Relaxed structures from a DFT study of an adlayer of PhEt on Mo(321)

They can include metastable forms and reference structures, such as a clean host or a free molecule. Learned potentials proposed many of the starting structures, and made any amorphous part.

A slab (C8H10Mo66), relaxed in rev-vdW-DF2 with the first 30 atoms held:
84
Lattice="9.9571 0 0 -1.9914 11.1768 0 0 0 30" pbc="T T F"
Mo 0 0 6
Mo 7.966 1.863 6
Mo 5.974 3.726 6
Mo 3.983 5.588 6
Mo 1.991 7.451 6
Mo 0 9.314 6
Mo 2.987 0.532 6.841
Mo 0.996 2.395 6.841
Mo 8.961 4.258 6.841
Mo 6.97 6.121 6.841
Mo 4.978 7.983 6.841
Mo 2.987 9.846 6.841
Mo 5.974 1.065 7.683
Mo 3.983 2.927 7.683
Mo 1.991 4.79 7.683
Mo 0 6.653 7.683
Mo 7.966 8.516 7.683
Mo 5.974 10.379 7.683
Mo 8.961 1.597 8.525
Mo 6.97 3.46 8.525
Mo 4.978 5.322 8.525
Mo 2.987 7.185 8.525
Mo 0.996 9.048 8.525
Mo -0.996 10.911 8.525
Mo 3.983 0.266 9.366
Mo 1.991 2.129 9.366
Mo 0 3.992 9.366
Mo 7.966 5.854 9.366
Mo 5.974 7.717 9.366
Mo 3.983 9.58 9.366
Mo 6.995 0.797 10.225
Mo 5 2.657 10.225
Mo 3.005 4.513 10.212
Mo 1.013 6.383 10.21
Mo -0.973 8.247 10.212
Mo 6.993 10.113 10.211
Mo 0.037 1.327 11.085
Mo 8.008 3.164 11.064
Mo 6.018 5.027 11.075
Mo 4.019 6.891 11.07
Mo 2.025 8.762 11.065
Mo 0.035 10.633 11.066
Mo 3.031 1.858 11.918
Mo 1.027 3.728 11.873
Mo -0.979 5.56 11.889
Mo 7.013 7.446 11.894
Mo 5.015 9.284 11.893
Mo 3.025 11.148 11.895
Mo 7.981 0.512 12.74
Mo 5.997 2.376 12.766
Mo 4.009 4.249 12.79
Mo 2.023 6.103 12.753
Mo 0.023 7.959 12.765
Mo 7.989 9.843 12.768
Mo 1.007 1.067 13.535
Mo 6.944 4.845 13.452
Mo 4.946 6.683 13.487
Mo 2.945 8.521 13.489
Mo 0.976 10.387 13.476
Mo 8.973 2.931 13.629
Mo 4.007 1.551 14.214
Mo 7.947 7.194 14.228
Mo 5.939 9.006 14.214
Mo 3.972 10.862 14.212
Mo 2.013 3.487 14.279
Mo -0.026 5.382 14.26
C -0.132 1.503 15.606
H 9.516 0.455 15.694
C 8.759 2.476 15.825
H 7.164 1.065 15.98
C 1.236 1.822 16.006
C 9.164 3.85 15.984
C 0.614 4.213 16.227
H 1.874 0.998 16.339
H 6.673 2.744 16.256
C 1.58 3.147 16.421
H 8.393 4.521 16.379
C 7.476 2.017 16.469
H 0.809 5.143 16.777
H 2.453 3.314 17.055
C 7.623 1.788 17.977
H 8.398 1.035 18.187
H 6.676 1.433 18.411
H 7.907 2.719 18.49

A slab (C8H10Mo66), relaxed in rev-vdW-DF2 with the first 30 atoms held:
84
Lattice="9.9571 0 0 -1.9914 11.1768 0 0 0 30" pbc="T T F"
Mo 0 0 6
Mo 7.966 1.863 6
Mo 5.974 3.726 6
Mo 3.983 5.588 6
Mo 1.991 7.451 6
Mo 0 9.314 6
Mo 2.987 0.532 6.841
Mo 0.996 2.395 6.841
Mo 8.961 4.258 6.841
Mo 6.97 6.121 6.841
Mo 4.978 7.983 6.841
Mo 2.987 9.846 6.841
Mo 5.974 1.065 7.683
Mo 3.983 2.927 7.683
Mo 1.991 4.79 7.683
Mo 0 6.653 7.683
Mo 7.966 8.516 7.683
Mo 5.974 10.379 7.683
Mo 8.961 1.597 8.525
Mo 6.97 3.46 8.525
Mo 4.978 5.322 8.525
Mo 2.987 7.185 8.525
Mo 0.996 9.048 8.525
Mo -0.996 10.911 8.525
Mo 3.983 0.266 9.366
Mo 1.991 2.129 9.366
Mo 0 3.992 9.366
Mo 7.966 5.854 9.366
Mo 5.974 7.717 9.366
Mo 3.983 9.58 9.366
Mo 6.986 0.789 10.213
Mo 5.001 2.662 10.217
Mo 3.01 4.527 10.216
Mo 1.015 6.384 10.228
Mo -0.979 8.241 10.221
Mo 6.995 10.106 10.204
Mo 4.013 6.9 11.044
Mo 2.021 8.753 11.041
Mo 0.038 1.301 11.065
Mo 7.999 3.174 11.065
Mo 6.003 5.05 11.09
Mo 0.049 10.615 11.07
Mo 3.031 1.854 11.895
Mo 1.032 3.695 11.899
Mo -0.954 5.568 11.905
Mo 7.009 7.441 11.927
Mo 4.99 9.293 11.87
Mo 3.004 11.166 11.883
Mo 2.017 6.094 12.745
Mo 7.975 0.503 12.755
Mo 6 2.361 12.773
Mo 4.008 4.268 12.786
Mo 0.046 7.96 12.786
Mo 8.015 9.834 12.77
Mo 0.957 1.084 13.484
Mo 8.925 2.939 13.481
Mo 6.96 4.781 13.487
Mo 3.065 8.545 13.535
Mo 0.996 10.427 13.464
Mo 4.928 6.656 13.631
Mo 3.968 1.567 14.226
Mo 1.951 3.419 14.217
Mo -0.012 5.274 14.218
Mo 7.964 7.125 14.247
Mo 6.092 9.135 14.244
Mo 3.921 10.88 14.304
C 3.672 7.477 15.648
C 3.542 8.945 15.837
C 4.937 6.803 15.868
H 2.775 6.894 15.87
C 6.131 7.621 16.11
C 4.777 9.688 16.201
H 4.919 5.781 16.26
H 2.624 9.242 16.357
H 7.025 7.081 16.491
C 6.019 9.005 16.473
H 4.657 10.657 16.718
H 8.098 9.279 16.934
H 7.159 10.771 16.915
C 7.125 9.712 17.221
C 6.93 9.607 18.741
H 5.976 10.059 19.049
H 6.926 8.556 19.067
H 7.741 10.126 19.272

A slab (C8H10Mo66), relaxed in rev-vdW-DF2 with the first 30 atoms held:
84
Lattice="9.9571 0 0 -1.9914 11.1768 0 0 0 30" pbc="T T F"
Mo 0 0 6
Mo 7.966 1.863 6
Mo 5.974 3.726 6
Mo 3.983 5.588 6
Mo 1.991 7.451 6
Mo 0 9.314 6
Mo 2.987 0.532 6.841
Mo 0.996 2.395 6.841
Mo 8.961 4.258 6.841
Mo 6.97 6.121 6.841
Mo 4.978 7.983 6.841
Mo 2.987 9.846 6.841
Mo 5.974 1.065 7.683
Mo 3.983 2.927 7.683
Mo 1.991 4.79 7.683
Mo 0 6.653 7.683
Mo 7.966 8.516 7.683
Mo 5.974 10.379 7.683
Mo 8.961 1.597 8.525
Mo 6.97 3.46 8.525
Mo 4.978 5.322 8.525
Mo 2.987 7.185 8.525
Mo 0.996 9.048 8.525
Mo -0.996 10.911 8.525
Mo 3.983 0.266 9.366
Mo 1.991 2.129 9.366
Mo 0 3.992 9.366
Mo 7.966 5.854 9.366
Mo 5.974 7.717 9.366
Mo 3.983 9.58 9.366
Mo 6.987 0.789 10.212
Mo 5.001 2.663 10.217
Mo 3.01 4.527 10.218
Mo 1.015 6.383 10.229
Mo -0.98 8.242 10.219
Mo 6.994 10.107 10.204
Mo 4.014 6.902 11.045
Mo 2.02 8.756 11.039
Mo 0.038 1.302 11.066
Mo 7.998 3.173 11.066
Mo 6 5.052 11.093
Mo 0.048 10.617 11.071
Mo 3.031 1.852 11.895
Mo 1.032 3.694 11.899
Mo -0.956 5.567 11.907
Mo 7.013 7.442 11.923
Mo 4.99 9.292 11.869
Mo 3.005 11.168 11.883
Mo 2.018 6.094 12.744
Mo 7.974 0.502 12.759
Mo 5.998 2.358 12.776
Mo 4.007 4.267 12.782
Mo 0.052 7.962 12.782
Mo 8.019 9.831 12.768
Mo 0.955 1.084 13.486
Mo 8.922 2.936 13.481
Mo 6.958 4.779 13.486
Mo 3.058 8.55 13.524
Mo 0.995 10.428 13.465
Mo 4.931 6.667 13.656
Mo 3.968 1.561 14.226
Mo 1.951 3.417 14.216
Mo -0.019 5.276 14.216
Mo 7.968 7.122 14.245
Mo 6.081 9.127 14.24
Mo 3.921 10.873 14.31
C 3.597 7.447 15.608
H 2.674 6.896 15.819
C 3.499 8.918 15.834
C 4.824 6.691 15.867
C 6.039 7.504 16.047
H 3.918 4.769 16.195
C 4.742 9.629 16.208
H 2.583 9.226 16.348
H 6.929 6.946 16.416
C 5.956 8.886 16.432
H 5.655 4.803 16.477
C 4.727 5.384 16.631
H 4.652 10.578 16.761
H 6.81 9.368 16.914
C 4.479 5.607 18.128
H 3.538 6.154 18.294
H 5.292 6.192 18.583
H 4.412 4.646 18.66

A slab (C8H10Mo66), relaxed in rev-vdW-DF2 with the first 30 atoms held:
84
Lattice="9.9571 0 0 -1.9914 11.1768 0 0 0 30" pbc="T T F"
Mo 0 0 6
Mo 7.966 1.863 6
Mo 5.974 3.726 6
Mo 3.983 5.588 6
Mo 1.991 7.451 6
Mo 0 9.314 6
Mo 2.987 0.532 6.841
Mo 0.996 2.395 6.841
Mo 8.961 4.258 6.841
Mo 6.97 6.121 6.841
Mo 4.978 7.983 6.841
Mo 2.987 9.846 6.841
Mo 5.974 1.065 7.683
Mo 3.983 2.927 7.683
Mo 1.991 4.79 7.683
Mo 0 6.653 7.683
Mo 7.966 8.516 7.683
Mo 5.974 10.379 7.683
Mo 8.961 1.597 8.525
Mo 6.97 3.46 8.525
Mo 4.978 5.322 8.525
Mo 2.987 7.185 8.525
Mo 0.996 9.048 8.525
Mo -0.996 10.911 8.525
Mo 3.983 0.266 9.366
Mo 1.991 2.129 9.366
Mo 0 3.992 9.366
Mo 7.966 5.854 9.366
Mo 5.974 7.717 9.366
Mo 3.983 9.58 9.366
Mo 6.992 0.801 10.215
Mo 4.997 2.659 10.228
Mo 3.003 4.516 10.222
Mo 1.02 6.38 10.204
Mo -0.98 8.241 10.214
Mo 6.992 10.113 10.217
Mo 7.996 3.174 11.043
Mo 6.004 5.028 11.042
Mo 0.029 1.323 11.089
Mo 4.032 6.889 11.07
Mo 2.03 8.752 11.065
Mo 0.034 10.626 11.064
Mo 3.029 1.844 11.904
Mo 1.034 3.716 11.928
Mo -0.984 5.568 11.87
Mo 6.987 7.44 11.883
Mo 5.022 9.304 11.896
Mo 3.024 11.148 11.899
Mo 6 2.37 12.746
Mo 7.99 0.541 12.786
Mo 4.028 4.235 12.787
Mo 2.037 6.109 12.774
Mo 0.008 7.955 12.753
Mo 7.991 9.812 12.773
Mo 0.985 1.055 13.487
Mo 7.051 4.819 13.537
Mo 4.979 6.7 13.464
Mo 2.95 8.537 13.482
Mo 0.959 10.393 13.479
Mo 8.912 2.928 13.621
Mo 3.971 1.55 14.218
Mo 0.121 5.41 14.25
Mo 5.959 9.018 14.226
Mo 3.943 10.871 14.218
Mo 1.986 3.401 14.251
Mo 7.907 7.153 14.303
C 7.68 3.749 15.65
C 7.544 5.216 15.838
C 8.952 3.09 15.863
H 6.788 3.16 15.877
C 0.184 3.919 16.105
C 8.769 5.967 16.218
H 1.401 7.817 16.185
H 8.946 2.067 16.253
H 6.622 5.511 16.352
H 1.077 3.382 16.495
C 0.058 5.299 16.495
H 8.627 6.937 16.723
H 2.127 5.508 16.981
C 1.266 7.474 17.224
C 1.168 5.952 17.298
H 0.371 7.971 17.628
H 2.127 7.823 17.812
H 1.023 5.649 18.353

A slab (C8H10Mo66), relaxed in rev-vdW-DF2 with the first 30 atoms held:
84
Lattice="9.9571 0 0 -1.9914 11.1768 0 0 0 30" pbc="T T F"
Mo 0 0 6
Mo 7.966 1.863 6
Mo 5.974 3.726 6
Mo 3.983 5.588 6
Mo 1.991 7.451 6
Mo 0 9.314 6
Mo 2.987 0.532 6.841
Mo 0.996 2.395 6.841
Mo 8.961 4.258 6.841
Mo 6.97 6.121 6.841
Mo 4.978 7.983 6.841
Mo 2.987 9.846 6.841
Mo 5.974 1.065 7.683
Mo 3.983 2.927 7.683
Mo 1.991 4.79 7.683
Mo 0 6.653 7.683
Mo 7.966 8.516 7.683
Mo 5.974 10.379 7.683
Mo 8.961 1.597 8.525
Mo 6.97 3.46 8.525
Mo 4.978 5.322 8.525
Mo 2.987 7.185 8.525
Mo 0.996 9.048 8.525
Mo -0.996 10.911 8.525
Mo 3.983 0.266 9.366
Mo 1.991 2.129 9.366
Mo 0 3.992 9.366
Mo 7.966 5.854 9.366
Mo 5.974 7.717 9.366
Mo 3.983 9.58 9.366
Mo 6.988 0.794 10.21
Mo 5.001 2.66 10.211
Mo 3.011 4.525 10.211
Mo 1.02 6.385 10.226
Mo -0.975 8.245 10.224
Mo 6.989 10.103 10.213
Mo 0.035 1.302 11.069
Mo 7.999 3.171 11.066
Mo 6.01 5.046 11.066
Mo 4.02 6.912 11.083
Mo 2.034 8.755 11.062
Mo 0.044 10.614 11.076
Mo 3.029 1.857 11.894
Mo 1.033 3.696 11.893
Mo -0.959 5.559 11.896
Mo 7.015 7.447 11.919
Mo 5.009 9.313 11.876
Mo 3.004 11.153 11.887
Mo 2.005 6.099 12.739
Mo 7.994 0.509 12.758
Mo 5.997 2.372 12.765
Mo 4.007 4.253 12.769
Mo 0.024 7.963 12.773
Mo 7.991 9.834 12.789
Mo 0.961 1.095 13.485
Mo 8.919 2.927 13.489
Mo 6.952 4.801 13.478
Mo 4.997 6.651 13.536
Mo 0.969 10.434 13.454
Mo 2.996 8.53 13.595
Mo 3.965 1.605 14.226
Mo 1.952 3.422 14.215
Mo -0.018 5.273 14.208
Mo 8.009 7.138 14.226
Mo 5.979 9.062 14.283
Mo 3.964 10.972 14.262
C 3.806 7.078 15.613
H 3.484 6.033 15.672
C 2.779 8.075 15.806
C 5.182 7.388 15.984
H 1.757 7.766 16.026
C 3.177 9.428 16.012
C 4.591 9.776 16.227
H 5.815 6.556 16.313
C 5.564 8.704 16.417
H 2.41 10.118 16.377
H 4.799 10.701 16.784
H 7.515 8.16 17.125
H 7.166 9.89 17.226
C 6.721 8.891 17.372
C 6.297 8.712 18.838
H 5.884 7.706 19.005
H 5.524 9.444 19.114
H 7.154 8.849 19.512

A slab (C16H20Mo66), relaxed in rev-vdW-DF2 with the first 30 atoms held:
102
Lattice="9.9571 0 0 -1.9914 11.1768 0 0 0 30" pbc="T T F"
Mo 0 0 6
Mo 7.966 1.863 6
Mo 5.974 3.726 6
Mo 3.983 5.588 6
Mo 1.991 7.451 6
Mo 0 9.314 6
Mo 2.987 0.532 6.841
Mo 0.996 2.395 6.841
Mo 8.961 4.258 6.841
Mo 6.97 6.121 6.841
Mo 4.978 7.983 6.841
Mo 2.987 9.846 6.841
Mo 5.974 1.065 7.683
Mo 3.983 2.927 7.683
Mo 1.991 4.79 7.683
Mo 0 6.653 7.683
Mo 7.966 8.516 7.683
Mo 5.974 10.379 7.683
Mo 8.961 1.597 8.525
Mo 6.97 3.46 8.525
Mo 4.978 5.322 8.525
Mo 2.987 7.185 8.525
Mo 0.996 9.048 8.525
Mo -0.996 10.911 8.525
Mo 3.983 0.266 9.366
Mo 1.991 2.129 9.366
Mo 0 3.992 9.366
Mo 7.966 5.854 9.366
Mo 5.974 7.717 9.366
Mo 3.983 9.58 9.366
Mo 6.995 0.803 10.199
Mo 5.001 2.66 10.221
Mo 3.009 4.53 10.223
Mo 1.015 6.388 10.214
Mo -0.98 8.252 10.221
Mo 6.987 10.112 10.213
Mo 2.021 8.761 11.047
Mo 0.025 10.629 11.03
Mo 0.043 1.317 11.067
Mo 8 3.189 11.086
Mo 6.014 5.04 11.056
Mo 4.017 6.911 11.094
Mo 3.002 1.85 11.867
Mo 1.041 3.727 11.908
Mo -0.966 5.583 11.867
Mo 6.99 7.429 11.887
Mo 5.023 9.319 11.911
Mo 2.997 11.151 11.858
Mo 5.966 2.365 12.725
Mo 0.033 7.955 12.722
Mo 8.008 0.529 12.761
Mo 4.006 4.218 12.77
Mo 2.022 6.13 12.793
Mo 8.013 9.818 12.772
Mo 4.973 6.669 13.449
Mo 0.997 1.094 13.456
Mo 8.961 2.929 13.541
Mo 1.06 10.394 13.531
Mo 6.978 4.796 13.631
Mo 2.937 8.54 13.665
Mo 2.017 3.393 14.219
Mo 5.976 9.019 14.242
Mo 4.069 10.984 14.236
Mo 3.917 1.529 14.304
Mo 0.018 5.341 14.276
Mo 7.953 7.216 14.262
C 7.792 3.381 15.619
C 1.602 9.286 15.614
H 7.446 2.345 15.699
C 6.777 4.399 15.849
H 0.685 8.723 15.812
C 1.489 10.753 15.846
H 5.064 3.135 15.93
C 2.839 8.544 15.868
C 9.181 3.647 15.986
C 7.241 5.751 16.014
C 4.051 9.37 16.03
C 4.712 0.295 16.23
C 8.66 6.064 16.245
H 1.994 6.6 16.196
H -0.163 2.799 16.305
H 4.728 4.813 16.31
C -0.37 4.955 16.414
H 6.498 6.452 16.414
H 4.949 8.823 16.397
C 3.951 10.749 16.433
H 0.565 11.055 16.352
C 5.466 4.01 16.479
H 3.717 6.701 16.519
C 2.764 7.247 16.648
H 4.599 1.22 16.813
H -1.07 6.974 16.816
H 6.785 0.054 16.937
H 0.495 5.066 17.071
C 5.59 3.695 17.973
H 6.299 2.869 18.148
C 2.482 7.471 18.139
H 1.515 7.977 18.284
H 4.616 3.405 18.395
H 5.955 4.571 18.531
H 3.258 8.1 18.603
H 2.453 6.515 18.684

A slab (C16H20Mo66), relaxed in rev-vdW-DF2 with the first 30 atoms held:
102
Lattice="9.9571 0 0 -1.9914 11.1768 0 0 0 30" pbc="T T F"
Mo 0 0 6
Mo 7.966 1.863 6
Mo 5.974 3.726 6
Mo 3.983 5.588 6
Mo 1.991 7.451 6
Mo 0 9.314 6
Mo 2.987 0.532 6.841
Mo 0.996 2.395 6.841
Mo 8.961 4.258 6.841
Mo 6.97 6.121 6.841
Mo 4.978 7.983 6.841
Mo 2.987 9.846 6.841
Mo 5.974 1.065 7.683
Mo 3.983 2.927 7.683
Mo 1.991 4.79 7.683
Mo 0 6.653 7.683
Mo 7.966 8.516 7.683
Mo 5.974 10.379 7.683
Mo 8.961 1.597 8.525
Mo 6.97 3.46 8.525
Mo 4.978 5.322 8.525
Mo 2.987 7.185 8.525
Mo 0.996 9.048 8.525
Mo -0.996 10.911 8.525
Mo 3.983 0.266 9.366
Mo 1.991 2.129 9.366
Mo 0 3.992 9.366
Mo 7.966 5.854 9.366
Mo 5.974 7.717 9.366
Mo 3.983 9.58 9.366
Mo 6.997 0.803 10.203
Mo 4.994 2.659 10.221
Mo 3.003 4.528 10.219
Mo 1.022 6.393 10.208
Mo -0.98 8.245 10.226
Mo 6.988 10.113 10.217
Mo 7.995 3.176 11.043
Mo 5.999 5.043 11.028
Mo 2.02 8.761 11.046
Mo 0.027 10.625 11.035
Mo 0.039 1.319 11.085
Mo 4.021 6.911 11.089
Mo 3.006 1.855 11.875
Mo 1.041 3.725 11.914
Mo -0.984 5.558 11.871
Mo 6.992 7.442 11.88
Mo 5.024 9.313 11.917
Mo 2.995 11.149 11.861
Mo 5.981 2.365 12.713
Mo 0.01 7.934 12.739
Mo 8.021 0.54 12.769
Mo 4.029 4.22 12.781
Mo 2.04 6.131 12.786
Mo 8.018 9.797 12.791
Mo 1.018 1.066 13.451
Mo 7.03 4.815 13.532
Mo 4.996 6.665 13.455
Mo 1.071 10.394 13.544
Mo 8.913 2.932 13.639
Mo 2.941 8.525 13.649
Mo 1.994 3.384 14.247
Mo 4.103 11.015 14.224
Mo 3.92 1.531 14.301
Mo 0.094 5.376 14.257
Mo 7.915 7.1 14.322
Mo 5.98 8.983 14.25
C 7.555 3.679 15.586
C 1.712 9.354 15.635
C 8.784 2.939 15.839
H 6.634 3.111 15.759
C 1.579 10.829 15.847
C 7.431 5.142 15.867
C 2.968 8.648 15.879
H 0.811 8.78 15.876
C 0.039 3.71 16.088
C 4.169 9.489 16.056
C 4.8 0.391 16.219
H 8.726 1.907 16.196
C 8.701 5.84 16.216
H 2.153 6.697 16.185
H 5.319 5.059 16.272
H 0.923 3.145 16.448
H 5.071 8.956 16.436
C 4.045 10.868 16.442
H 0.662 11.112 16.378
C -0.046 5.09 16.458
H 3.87 6.804 16.509
C 2.917 7.34 16.645
H 4.683 1.351 16.749
C 6.225 5.488 16.737
H 6.084 6.585 16.735
H 8.61 6.777 16.794
H 6.88 0.21 16.904
H 0.777 5.551 17.006
C 2.636 7.546 18.139
H 6.472 3.895 18.21
C 6.366 4.991 18.181
H 1.664 8.04 18.294
H 3.408 8.177 18.607
H 7.254 5.424 18.667
H 2.62 6.583 18.675
H 5.483 5.265 18.779

A slab (C16H20Mo66), relaxed in rev-vdW-DF2 with the first 30 atoms held:
102
Lattice="9.9571 0 0 -1.9914 11.1768 0 0 0 30" pbc="T T F"
Mo 0 0 6
Mo 7.966 1.863 6
Mo 5.974 3.726 6
Mo 3.983 5.588 6
Mo 1.991 7.451 6
Mo 0 9.314 6
Mo 2.987 0.532 6.841
Mo 0.996 2.395 6.841
Mo 8.961 4.258 6.841
Mo 6.97 6.121 6.841
Mo 4.978 7.983 6.841
Mo 2.987 9.846 6.841
Mo 5.974 1.065 7.683
Mo 3.983 2.927 7.683
Mo 1.991 4.79 7.683
Mo 0 6.653 7.683
Mo 7.966 8.516 7.683
Mo 5.974 10.379 7.683
Mo 8.961 1.597 8.525
Mo 6.97 3.46 8.525
Mo 4.978 5.322 8.525
Mo 2.987 7.185 8.525
Mo 0.996 9.048 8.525
Mo -0.996 10.911 8.525
Mo 3.983 0.266 9.366
Mo 1.991 2.129 9.366
Mo 0 3.992 9.366
Mo 7.966 5.854 9.366
Mo 5.974 7.717 9.366
Mo 3.983 9.58 9.366
Mo 6.991 0.804 10.22
Mo 5 2.664 10.219
Mo 3.004 4.522 10.206
Mo 1.017 6.393 10.22
Mo -0.974 8.252 10.219
Mo 6.987 10.111 10.206
Mo 0.032 1.326 11.085
Mo 8.003 3.177 11.054
Mo 6.013 5.045 11.071
Mo 4.015 6.914 11.085
Mo 2.029 8.765 11.054
Mo 0.039 10.633 11.071
Mo 3.031 1.87 11.906
Mo 1.026 3.721 11.862
Mo -0.979 5.559 11.874
Mo 7.014 7.459 11.906
Mo 5.009 9.31 11.862
Mo 3.003 11.147 11.873
Mo 7.986 0.512 12.721
Mo 2.012 6.101 12.721
Mo 5.994 2.37 12.755
Mo 4.003 4.262 12.783
Mo 0.02 7.958 12.755
Mo 7.985 9.85 12.783
Mo 6.949 4.832 13.446
Mo 0.975 10.421 13.445
Mo 0.989 1.079 13.546
Mo 4.972 6.667 13.546
Mo 8.958 2.939 13.631
Mo 2.983 8.527 13.631
Mo 4.014 1.574 14.214
Mo 7.997 7.162 14.215
Mo 2.004 3.461 14.278
Mo -0.011 5.354 14.255
Mo 5.986 9.051 14.278
Mo 3.972 10.942 14.255
C -0.244 1.519 15.613
C 3.74 7.108 15.614
H 9.34 0.493 15.689
H 3.369 6.081 15.69
C 8.729 2.569 15.844
C 2.753 8.156 15.842
H 6.94 1.398 15.925
H 0.967 6.98 15.926
C 1.155 1.746 15.966
C 9.239 3.904 16.021
C 5.139 7.338 15.967
C 3.26 9.492 16.018
H 1.746 0.878 16.275
H 6.707 3.088 16.315
C 0.704 4.169 16.259
H 5.731 6.471 16.277
H 0.729 8.67 16.313
C 4.682 9.76 16.259
C 1.603 3.039 16.406
H 8.517 4.629 16.418
C 5.583 8.632 16.407
H 2.536 10.215 16.415
C 7.402 2.243 16.476
C 1.426 7.828 16.476
H 0.955 5.056 16.848
H 4.93 10.648 16.848
H 2.473 3.12 17.061
H 6.454 8.716 17.062
C 7.518 1.915 17.968
C 1.545 7.504 17.968
H 8.191 1.059 18.135
H 2.226 6.655 18.138
H 6.533 1.666 18.395
H 0.563 7.247 18.396
H 7.925 2.771 18.529
H 1.944 8.365 18.527

A slab (C16H20Mo66), relaxed in rev-vdW-DF2 with the first 30 atoms held:
102
Lattice="9.9571 0 0 -1.9914 11.1768 0 0 0 30" pbc="T T F"
Mo 0 0 6
Mo 7.966 1.863 6
Mo 5.974 3.726 6
Mo 3.983 5.588 6
Mo 1.991 7.451 6
Mo 0 9.314 6
Mo 2.987 0.532 6.841
Mo 0.996 2.395 6.841
Mo 8.961 4.258 6.841
Mo 6.97 6.121 6.841
Mo 4.978 7.983 6.841
Mo 2.987 9.846 6.841
Mo 5.974 1.065 7.683
Mo 3.983 2.927 7.683
Mo 1.991 4.79 7.683
Mo 0 6.653 7.683
Mo 7.966 8.516 7.683
Mo 5.974 10.379 7.683
Mo 8.961 1.597 8.525
Mo 6.97 3.46 8.525
Mo 4.978 5.322 8.525
Mo 2.987 7.185 8.525
Mo 0.996 9.048 8.525
Mo -0.996 10.911 8.525
Mo 3.983 0.266 9.366
Mo 1.991 2.129 9.366
Mo 0 3.992 9.366
Mo 7.966 5.854 9.366
Mo 5.974 7.717 9.366
Mo 3.983 9.58 9.366
Mo 6.997 0.802 10.206
Mo 5 2.662 10.225
Mo 3.008 4.524 10.216
Mo 1.02 6.39 10.207
Mo -0.982 8.254 10.222
Mo 6.989 10.112 10.217
Mo 6.002 5.042 11.047
Mo 2.022 8.763 11.038
Mo 0.028 10.621 11.036
Mo 0.052 1.303 11.065
Mo 8.002 3.182 11.081
Mo 4.012 6.911 11.094
Mo 2.999 1.851 11.879
Mo 1.032 3.735 11.908
Mo -0.98 5.587 11.862
Mo 6.986 7.438 11.863
Mo 5.015 9.313 11.916
Mo 3 11.159 11.867
Mo 5.972 2.368 12.749
Mo 0.046 7.943 12.723
Mo 8.017 0.528 12.773
Mo 4.004 4.226 12.769
Mo 2.024 6.141 12.784
Mo 8.016 9.783 12.79
Mo 1.001 1.101 13.46
Mo 8.986 2.903 13.486
Mo 4.988 6.664 13.463
Mo 1.078 10.393 13.531
Mo 6.975 4.836 13.568
Mo 2.935 8.521 13.644
Mo 1.982 3.43 14.216
Mo 5.957 9.019 14.24
Mo 3.946 1.525 14.328
Mo -0.063 5.338 14.287
Mo 4.087 10.988 14.253
Mo 7.917 7.165 14.361
C 1.623 9.286 15.623
C 8.395 3.889 15.724
H 8.605 2.8 15.812
H 6.234 3.448 15.802
C 6.979 4.242 15.764
H 0.719 8.701 15.809
C 1.486 10.75 15.848
C 2.882 8.597 15.861
C 6.606 5.581 16.058
C 4.076 9.42 16.086
H 5.549 5.801 16.245
C 4.686 0.328 16.258
H 3.933 2.416 16.345
C -0.558 4.766 16.331
H 2.855 7.582 16.267
H 0.546 11.026 16.337
C -0.95 6.171 16.412
C 7.591 6.563 16.44
H 2.288 5.135 16.451
H 4.975 8.892 16.467
C 3.934 10.798 16.468
H 0.748 3.157 16.844
H -0.263 6.848 16.929
H 6.757 0.138 16.958
C 4.483 1.645 16.982
H 7.289 7.413 17.058
H 5.466 2.097 17.188
C 0.493 4.163 17.242
C 1.774 4.979 17.421
H 1.569 5.976 17.842
H 2.641 1.201 18.086
H 2.471 4.468 18.101
H 0.039 3.983 18.238
C 3.675 1.52 18.28
H 3.64 2.483 18.809
H 4.142 0.777 18.944
